Relaxed crystal structures

Al4GeSiTe2 (I-42m), relaxed in r2SCAN+rVV10:
{"group": "I-42m", "cell": {"a": 5.945, "c": 11.918}, "sites": [["Si", "2a", 0, 0, 0], ["Te", "4d", 0, 0.5, 0.25], ["Ge", "2b", 0, 0, 0.5], ["Al", "8i", 0.2488, 0.2488, 0.1043]]}

Al4SnGeTe2 (I-42m), relaxed in r2SCAN+rVV10:
{"group": "I-42m", "cell": {"a": 6.127, "c": 12.027}, "sites": [["Sn", "2a", 0, 0, 0], ["Te", "4d", 0, 0.5, 0.25], ["Ge", "2b", 0, 0, 0.5], ["Al", "8i", 0.2619, 0.2619, 0.1092]]}

Ga4GeSiTe2 (I-42m), relaxed in r2SCAN+rVV10:
{"group": "I-42m", "cell": {"a": 5.916, "c": 11.781}, "sites": [["Si", "2a", 0, 0, 0], ["Te", "4d", 0, 0.5, 0.25], ["Ge", "2b", 0, 0, 0.5], ["Ga", "8i", 0.2476, 0.2476, 0.1031]]}

Ga4SnGeTe2 (I-42m), relaxed in r2SCAN+rVV10:
{"group": "I-42m", "cell": {"a": 6.11, "c": 11.896}, "sites": [["Sn", "2a", 0, 0, 0], ["Te", "4d", 0, 0.5, 0.25], ["Ge", "2b", 0, 0, 0.5], ["Ga", "8i", 0.2612, 0.2612, 0.1081]]}

Al5SbTe2 (I-42m), relaxed in r2SCAN+rVV10:
{"group": "I-42m", "cell": {"a": 6.225, "c": 12.143}, "sites": [["Al", "2a", 0, 0, 0], ["Te", "4d", 0, 0.5, 0.25], ["Sb", "2b", 0, 0, 0.5], ["Al", "8i", 0.2394, 0.2394, 0.112]]}

Ga5SbTe2 (I-42m), relaxed in r2SCAN+rVV10:
{"group": "I-42m", "cell": {"a": 6.128, "c": 11.972}, "sites": [["Ga", "2a", 0, 0, 0], ["Te", "4d", 0, 0.5, 0.25], ["Sb", "2b", 0, 0, 0.5], ["Ga", "8i", 0.2341, 0.2341, 0.1091]]}

Al4GeSiTe2 (I-4), relaxed in r2SCAN+rVV10:
{"group": "I-4", "cell": {"a": 5.953, "c": 11.901}, "sites": [["Te", "2a", 0, 0, 0], ["Te", "2c", 0, 0.5, 0.25], ["Ge", "2b", 0, 0, 0.5], ["Si", "2d", 0, 0.5, 0.75], ["Al", "8g", 0.2942, 0.2488, 0.1254]]}

Al4GeSiTe2 (P3m1), relaxed in r2SCAN+rVV10:
{"group": "P3m1", "cell": {"a": 4.14, "c": 14.088}, "sites": [["Si", "1b", "1/3", "2/3", 0.1185], ["Al", "1c", "2/3", "1/3", 0.0773], ["Ge", "1c", "2/3", "1/3", 0.8884], ["Al", "1b", "1/3", "2/3", 0.9313], ["Al", "1b", "1/3", "2/3", 0.2889], ["Te", "1c", "2/3", "1/3", 0.3764], ["Al", "1c", "2/3", "1/3", 0.7174], ["Te", "1b", "1/3", "2/3", 0.63]]}

Al4GeSiTe2 (Cm), relaxed in r2SCAN+rVV10:
{"group": "Cm", "cell": {"a": 7.228, "b": 4.133, "c": 13.929, "beta": 90.45}, "sites": [["Si", "2a", 0.053, 0, 0.1185], ["Al", "2a", 0.3803, 0, 0.0782], ["Ge", "2a", 0.2707, 0, 0.8938], ["Al", "2a", 0.9435, 0, 0.9373], ["Al", "2a", 0.9873, 0, 0.2889], ["Te", "2a", 0.3221, 0, 0.3774], ["Al", "2a", 0.3338, 0, 0.7221], ["Te", "2a", -0.0009, 0, 0.6337]]}
